Relaxed surfaces of Te3Cs2Ba2 (R-3m)

Miller indices refer to the conventional cell with roughly a = 5.1 Å, c = 46.3 Å. A slab's termination, or an adsorbate's site, needn't be the most stable one. Unless it was free, the lattice is the bulk crystal's, which may come from another functional.

A (0001) slab (2 Ba, 2 Cs and 3 Te atoms), relaxed in r2SCAN+rVV10:
7
Lattice="5.2561 0 0 -2.628 4.5519 0 0 0 27.7389" pbc="T T F"
Cs 0 0 8.15
Te 2.628 1.517 10.07
Ba 0 3.035 11.968
Te 0 0 13.869
Ba 2.628 1.517 15.771
Te 0 3.035 17.669
Cs 0 0 19.589
